Relaxed structures from a DFT study of W((CH3)3CN)(N(CH3)2) adsorbed on Si-terminated tetragonal WSi2(112)

They can include metastable forms and reference structures, such as a clean host or a free molecule. Learned potentials proposed many of the starting structures, and made any amorphous part.

A slab (C6H15N2Si60W25), relaxed in rev-vdW-DF2 with the first 48 atoms held:
108
Lattice="12.8777 0 0 -3.2607 9.6582 0 0 0 27.5" pbc="T T F"
Si 3.079 3.092 6
Si 9.518 3.092 6
Si -0.154 6.311 6
Si 6.285 6.311 6
Si 3.051 9.531 6
Si 9.49 9.531 6
Si 5.51 2.3 6.67
Si 11.949 2.3 6.67
Si 2.276 5.519 6.67
Si 8.715 5.519 6.67
Si -0.957 8.739 6.67
Si 5.482 8.739 6.67
W 1.479 1.485 7.322
W 7.918 1.485 7.322
W 4.685 4.705 7.322
W 11.124 4.705 7.322
W 1.451 7.924 7.322
W 7.89 7.924 7.322
Si 3.887 0.671 7.973
Si 10.326 0.671 7.973
Si 0.654 3.89 7.973
Si 7.093 3.89 7.973
Si 3.86 7.109 7.973
Si 10.299 7.109 7.973
Si 3.085 3.098 8.643
Si 9.524 3.098 8.643
Si -0.148 6.317 8.643
Si 6.29 6.317 8.643
Si 3.057 9.537 8.643
Si 9.496 9.537 8.643
W 5.493 2.283 9.294
W 11.932 2.283 9.294
W 2.26 5.503 9.294
W 8.699 5.503 9.294
W -0.973 8.722 9.294
W 5.465 8.722 9.294
Si 1.462 1.468 9.946
Si 7.901 1.468 9.946
Si 4.668 4.688 9.946
Si 11.107 4.688 9.946
Si 1.435 7.907 9.946
Si 7.874 7.907 9.946
Si 3.893 0.676 10.616
Si 10.332 0.676 10.616
Si 0.66 3.896 10.616
Si 7.099 3.896 10.616
Si 3.866 7.115 10.616
Si 10.304 7.115 10.616
W 3.071 3.104 11.288
W 9.51 3.086 11.272
W -0.161 6.305 11.257
W 6.295 6.303 11.269
W 3.044 9.53 11.324
W 9.493 9.537 11.296
Si 5.497 2.299 11.884
Si 11.944 2.297 11.878
Si 2.267 5.521 11.878
Si 8.713 5.507 11.878
Si -0.957 8.725 11.855
Si 5.484 8.716 11.873
Si 1.419 7.906 12.6
Si 7.897 1.488 12.71
Si 1.457 1.481 12.77
Si 4.659 4.697 12.757
Si 11.082 4.692 12.753
Si 7.858 7.907 12.77
W 3.901 0.685 13.187
W 10.356 0.705 13.187
W 0.678 3.924 13.188
W 7.118 3.92 13.19
W 3.887 7.132 13.157
W 10.333 7.124 13.17
Si 3.071 3.092 13.897
Si 9.462 3.1 13.888
Si -0.19 6.293 13.899
Si 6.223 6.319 13.899
Si 9.44 9.531 13.911
Si 2.96 9.475 14.084
Si 5.362 8.989 14.335
Si 5.519 2.386 14.367
Si 11.841 2.545 14.375
Si 2.25 5.624 14.39
Si 8.626 5.747 14.379
Si -1.071 8.902 14.407
W 1.488 7.848 15.309
N -0.493 8.575 16.135
H -1.413 6.668 16.348
H 3.463 0.914 16.359
H 4.255 5.814 16.85
C 2.932 0.153 16.944
C -1.216 7.567 16.946
N 2.311 7.673 16.875
H 1.941 0.546 17.235
H 4.926 8.23 17.165
H -2.182 7.981 17.285
H 2.819 5.163 17.688
C 3.659 5.868 17.774
H -0.605 7.298 17.82
H 0.255 9.579 17.847
C 3.137 7.3 17.99
C 4.315 8.286 18.079
H 3.947 9.317 18.182
H 4.294 5.56 18.619
H 4.955 8.047 18.942
H 1.442 6.669 19.211
C 2.291 7.366 19.274
H 1.902 8.383 19.428
H 2.903 7.093 20.147

A slab (C6H15N2Si60W25), relaxed in rev-vdW-DF2 with the first 48 atoms held:
108
Lattice="12.8777 0 0 -3.2607 9.6582 0 0 0 27.5" pbc="T T F"
Si 3.079 3.092 6
Si 9.518 3.092 6
Si -0.154 6.311 6
Si 6.285 6.311 6
Si 3.051 9.531 6
Si 9.49 9.531 6
Si 5.51 2.3 6.67
Si 11.949 2.3 6.67
Si 2.276 5.519 6.67
Si 8.715 5.519 6.67
Si -0.957 8.739 6.67
Si 5.482 8.739 6.67
W 1.479 1.485 7.322
W 7.918 1.485 7.322
W 4.685 4.705 7.322
W 11.124 4.705 7.322
W 1.451 7.924 7.322
W 7.89 7.924 7.322
Si 3.887 0.671 7.973
Si 10.326 0.671 7.973
Si 0.654 3.89 7.973
Si 7.093 3.89 7.973
Si 3.86 7.109 7.973
Si 10.299 7.109 7.973
Si 3.085 3.098 8.643
Si 9.524 3.098 8.643
Si -0.148 6.317 8.643
Si 6.29 6.317 8.643
Si 3.057 9.537 8.643
Si 9.496 9.537 8.643
W 5.493 2.283 9.294
W 11.932 2.283 9.294
W 2.26 5.503 9.294
W 8.699 5.503 9.294
W -0.973 8.722 9.294
W 5.465 8.722 9.294
Si 1.462 1.468 9.946
Si 7.901 1.468 9.946
Si 4.668 4.688 9.946
Si 11.107 4.688 9.946
Si 1.435 7.907 9.946
Si 7.874 7.907 9.946
Si 3.893 0.676 10.616
Si 10.332 0.676 10.616
Si 0.66 3.896 10.616
Si 7.099 3.896 10.616
Si 3.866 7.115 10.616
Si 10.304 7.115 10.616
W 3.071 3.104 11.289
W 9.51 3.086 11.272
W -0.161 6.305 11.256
W 6.295 6.303 11.269
W 3.044 9.53 11.323
W 9.493 9.537 11.296
Si 5.497 2.299 11.883
Si 11.944 2.297 11.878
Si 2.268 5.52 11.88
Si 8.713 5.507 11.878
Si -0.957 8.725 11.855
Si 5.482 8.717 11.875
Si 1.42 7.906 12.598
Si 7.897 1.485 12.714
Si 1.458 1.482 12.771
Si 4.659 4.697 12.761
Si 11.082 4.691 12.752
Si 7.858 7.907 12.769
W 3.901 0.684 13.187
W 10.355 0.705 13.188
W 0.678 3.925 13.188
W 7.118 3.92 13.19
W 3.887 7.132 13.157
W 10.332 7.124 13.17
Si 3.073 3.091 13.898
Si 9.463 3.099 13.887
Si -0.189 6.293 13.898
Si 6.227 6.32 13.895
Si 9.439 9.531 13.911
Si 2.966 9.477 14.079
Si 5.374 8.974 14.344
Si 5.529 2.376 14.367
Si 11.842 2.544 14.376
Si 2.25 5.625 14.395
Si 8.632 5.74 14.38
Si -1.072 8.902 14.406
W 1.488 7.857 15.306
N -0.495 8.578 16.134
H -1.408 6.668 16.348
H 3.455 0.92 16.355
H 4.572 6.272 16.808
C 2.926 0.157 16.942
C -1.213 7.568 16.946
N 2.312 7.716 16.873
H 1.934 0.548 17.233
H -2.179 7.978 17.287
H 4.736 8.75 17.356
H 3.266 5.285 17.516
C 3.946 6.13 17.702
H -0.599 7.3 17.819
H 0.251 9.586 17.844
C 3.144 7.408 18.003
C 4.099 8.592 18.241
H 3.529 9.515 18.421
H 4.597 5.878 18.553
H 1.554 6.354 19.059
H 4.747 8.399 19.109
C 2.248 7.19 19.235
H 1.661 8.095 19.452
H 2.862 6.956 20.117

A slab (C6H15N2Si60W25), relaxed in rev-vdW-DF2 with the first 48 atoms held:
108
Lattice="12.8777 0 0 -3.2607 9.6582 0 0 0 27.5" pbc="T T F"
Si 3.079 3.092 6
Si 9.518 3.092 6
Si -0.154 6.311 6
Si 6.285 6.311 6
Si 3.051 9.531 6
Si 9.49 9.531 6
Si 5.51 2.3 6.67
Si 11.949 2.3 6.67
Si 2.276 5.519 6.67
Si 8.715 5.519 6.67
Si -0.957 8.739 6.67
Si 5.482 8.739 6.67
W 1.479 1.485 7.322
W 7.918 1.485 7.322
W 4.685 4.705 7.322
W 11.124 4.705 7.322
W 1.451 7.924 7.322
W 7.89 7.924 7.322
Si 3.887 0.671 7.973
Si 10.326 0.671 7.973
Si 0.654 3.89 7.973
Si 7.093 3.89 7.973
Si 3.86 7.109 7.973
Si 10.299 7.109 7.973
Si 3.085 3.098 8.643
Si 9.524 3.098 8.643
Si -0.148 6.317 8.643
Si 6.29 6.317 8.643
Si 3.057 9.537 8.643
Si 9.496 9.537 8.643
W 5.493 2.283 9.294
W 11.932 2.283 9.294
W 2.26 5.503 9.294
W 8.699 5.503 9.294
W -0.973 8.722 9.294
W 5.465 8.722 9.294
Si 1.462 1.468 9.946
Si 7.901 1.468 9.946
Si 4.668 4.688 9.946
Si 11.107 4.688 9.946
Si 1.435 7.907 9.946
Si 7.874 7.907 9.946
Si 3.893 0.676 10.616
Si 10.332 0.676 10.616
Si 0.66 3.896 10.616
Si 7.099 3.896 10.616
Si 3.866 7.115 10.616
Si 10.304 7.115 10.616
W 3.071 3.086 11.272
W 9.51 3.104 11.288
W -0.144 6.303 11.27
W 6.278 6.305 11.257
W 3.054 9.537 11.296
W 9.483 9.53 11.325
Si 5.505 2.297 11.878
Si 11.936 2.298 11.884
Si 2.275 5.507 11.878
Si 8.706 5.521 11.878
Si -0.955 8.715 11.872
Si 5.481 8.725 11.855
Si 7.858 7.906 12.601
Si 1.458 1.49 12.708
Si 7.896 1.481 12.771
Si 4.642 4.692 12.753
Si 11.098 4.697 12.756
Si 1.419 7.907 12.771
W 3.917 0.705 13.187
W 10.34 0.685 13.187
W 0.679 3.92 13.19
W 7.117 3.924 13.187
W 3.894 7.124 13.17
W 10.326 7.131 13.157
Si 3.023 3.1 13.888
Si 9.51 3.092 13.897
Si -0.217 6.319 13.9
Si 6.248 6.293 13.899
Si 3 9.531 13.911
Si 9.396 9.474 14.087
Si -1.081 8.995 14.332
Si 11.955 2.389 14.367
Si 5.401 2.546 14.375
Si 8.689 5.623 14.389
Si 2.186 5.749 14.379
Si 5.368 8.902 14.407
W 7.926 7.843 15.31
N 5.945 8.573 16.135
H 5.022 6.667 16.345
H 9.904 0.911 16.36
C 9.37 0.151 16.945
H 10.541 5.646 16.896
C 5.22 7.566 16.944
N 8.746 7.654 16.876
H -1.468 7.997 17.095
H 8.38 0.545 17.234
H 4.254 7.98 17.283
H 9.073 5.145 17.782
C 9.968 5.784 17.826
H 5.83 7.295 17.819
H 6.691 9.576 17.848
C 9.565 7.261 17.989
C -2.057 8.151 18.012
H -2.339 9.213 18.067
H 10.593 5.462 18.672
H -1.424 7.905 18.878
H 7.855 6.822 19.271
C 8.758 7.45 19.286
H 8.455 8.501 19.401
H 9.366 7.165 20.157

A slab (C6H15N2Si60W25), relaxed in rev-vdW-DF2 with the first 48 atoms held:
108
Lattice="12.8777 0 0 -3.2607 9.6582 0 0 0 27.5" pbc="T T F"
Si 3.079 3.092 6
Si 9.518 3.092 6
Si -0.154 6.311 6
Si 6.285 6.311 6
Si 3.051 9.531 6
Si 9.49 9.531 6
Si 5.51 2.3 6.67
Si 11.949 2.3 6.67
Si 2.276 5.519 6.67
Si 8.715 5.519 6.67
Si -0.957 8.739 6.67
Si 5.482 8.739 6.67
W 1.479 1.485 7.322
W 7.918 1.485 7.322
W 4.685 4.705 7.322
W 11.124 4.705 7.322
W 1.451 7.924 7.322
W 7.89 7.924 7.322
Si 3.887 0.671 7.973
Si 10.326 0.671 7.973
Si 0.654 3.89 7.973
Si 7.093 3.89 7.973
Si 3.86 7.109 7.973
Si 10.299 7.109 7.973
Si 3.085 3.098 8.643
Si 9.524 3.098 8.643
Si -0.148 6.317 8.643
Si 6.29 6.317 8.643
Si 3.057 9.537 8.643
Si 9.496 9.537 8.643
W 5.493 2.283 9.294
W 11.932 2.283 9.294
W 2.26 5.503 9.294
W 8.699 5.503 9.294
W -0.973 8.722 9.294
W 5.465 8.722 9.294
Si 1.462 1.468 9.946
Si 7.901 1.468 9.946
Si 4.668 4.688 9.946
Si 11.107 4.688 9.946
Si 1.435 7.907 9.946
Si 7.874 7.907 9.946
Si 3.893 0.676 10.616
Si 10.332 0.676 10.616
Si 0.66 3.896 10.616
Si 7.099 3.896 10.616
Si 3.866 7.115 10.616
Si 10.304 7.115 10.616
W 3.077 3.086 11.254
W 9.527 3.084 11.261
W -0.151 6.32 11.301
W 6.272 6.314 11.315
W 3.044 9.537 11.284
W 9.484 9.526 11.276
Si 5.508 2.297 11.874
Si 11.941 2.291 11.875
Si 2.278 5.507 11.857
Si 8.713 5.506 11.883
Si -0.959 8.736 11.88
Si 5.47 8.745 11.887
Si 4.663 4.692 12.587
Si 1.438 1.465 12.746
Si 7.871 7.92 12.724
Si 7.883 1.466 12.805
Si 11.092 4.684 12.764
Si 1.425 7.914 12.762
W 3.919 0.693 13.194
W 10.351 0.706 13.187
W 0.681 3.907 13.169
W 7.12 3.906 13.159
W 3.876 7.124 13.197
W 10.32 7.144 13.187
Si 3.059 3.083 13.849
Si 9.478 3.101 13.871
Si -0.218 6.301 13.918
Si 3.035 9.497 13.901
Si 9.444 9.532 13.893
Si 6.219 6.264 14.016
Si 11.915 2.458 14.383
Si 2.148 5.678 14.411
Si 8.679 5.661 14.374
Si 5.537 8.793 14.386
Si -1.036 8.954 14.377
Si 5.511 2.359 14.5
W 4.595 4.633 15.102
N 5.392 3.146 16.11
N 2.736 5.332 16.149
H 1.802 3.431 16.317
H 3.448 7.319 16.38
H 7.644 1.675 16.489
H 8.067 3.388 16.737
C 1.997 4.318 16.934
C 2.942 6.547 16.975
C 7.533 2.531 17.174
H 1.029 4.729 17.27
H 1.971 6.941 17.323
H 5.415 0.785 17.37
C 6.051 2.869 17.393
H 2.589 4.025 17.815
H 6.4 4.979 17.797
H 3.559 6.304 17.856
C 5.331 1.667 18.026
H 8.009 2.27 18.132
H 4.261 1.885 18.166
C 5.925 4.111 18.284
H 4.866 4.346 18.472
H 5.775 1.423 19.003
H 6.416 3.952 19.256

A slab (C6H15N2Si60W25), relaxed in rev-vdW-DF2 with the first 48 atoms held:
108
Lattice="12.8777 0 0 -3.2607 9.6582 0 0 0 27.5" pbc="T T F"
Si 3.079 3.092 6
Si 9.518 3.092 6
Si -0.154 6.311 6
Si 6.285 6.311 6
Si 3.051 9.531 6
Si 9.49 9.531 6
Si 5.51 2.3 6.67
Si 11.949 2.3 6.67
Si 2.276 5.519 6.67
Si 8.715 5.519 6.67
Si -0.957 8.739 6.67
Si 5.482 8.739 6.67
W 1.479 1.485 7.322
W 7.918 1.485 7.322
W 4.685 4.705 7.322
W 11.124 4.705 7.322
W 1.451 7.924 7.322
W 7.89 7.924 7.322
Si 3.887 0.671 7.973
Si 10.326 0.671 7.973
Si 0.654 3.89 7.973
Si 7.093 3.89 7.973
Si 3.86 7.109 7.973
Si 10.299 7.109 7.973
Si 3.085 3.098 8.643
Si 9.524 3.098 8.643
Si -0.148 6.317 8.643
Si 6.29 6.317 8.643
Si 3.057 9.537 8.643
Si 9.496 9.537 8.643
W 5.493 2.283 9.294
W 11.932 2.283 9.294
W 2.26 5.503 9.294
W 8.699 5.503 9.294
W -0.973 8.722 9.294
W 5.465 8.722 9.294
Si 1.462 1.468 9.946
Si 7.901 1.468 9.946
Si 4.668 4.688 9.946
Si 11.107 4.688 9.946
Si 1.435 7.907 9.946
Si 7.874 7.907 9.946
Si 3.893 0.676 10.616
Si 10.332 0.676 10.616
Si 0.66 3.896 10.616
Si 7.099 3.896 10.616
Si 3.866 7.115 10.616
Si 10.304 7.115 10.616
W 3.084 3.09 11.293
W 9.516 3.084 11.321
W -0.162 6.306 11.274
W 6.28 6.33 11.291
W 3.046 9.524 11.257
W 9.496 9.521 11.267
Si 5.511 2.289 11.878
Si 11.946 2.287 11.881
Si 2.264 5.516 11.877
Si 8.695 5.52 11.872
Si -0.963 8.737 11.876
Si 5.468 8.742 11.857
Si 7.899 1.455 12.6
Si 4.679 4.682 12.74
Si 11.125 4.681 12.714
Si 1.435 7.887 12.75
Si 1.461 1.449 12.795
Si 7.882 7.905 12.763
W 3.931 0.692 13.188
W 10.342 0.685 13.186
W 0.677 3.921 13.19
W 7.112 3.918 13.161
W 3.88 7.136 13.174
W 10.327 7.144 13.187
Si 3.083 3.063 13.901
Si 6.289 6.25 13.916
Si -0.152 6.265 13.89
Si 3.042 9.485 13.902
Si 9.487 9.503 13.886
Si 9.465 3 14.074
Si 8.964 5.397 14.331
Si 5.639 2.252 14.389
Si 12.056 2.281 14.365
Si 2.463 5.469 14.378
Si -0.734 8.647 14.377
Si 5.668 8.608 14.408
W 7.862 1.51 15.308
N 5.337 9.191 16.136
H 10.595 0.232 16.355
H 3.435 8.263 16.353
H 6.061 4.47 16.777
N 7.696 2.341 16.871
C 4.335 8.463 16.948
C 6.575 9.359 16.942
H 8.52 4.868 17.245
H 6.97 8.369 17.235
H 4.754 7.499 17.287
H 5.207 3.109 17.556
C 5.997 3.864 17.695
H 9.604 0.287 17.844
H 4.066 9.073 17.824
C 7.348 3.183 17.981
C 8.448 4.246 18.152
H 9.425 3.767 18.314
H 5.714 4.518 18.534
H 8.226 4.9 19.009
H 6.465 1.549 19.122
C 7.244 2.316 19.248
H 8.202 1.815 19.452
H 6.985 2.938 20.117
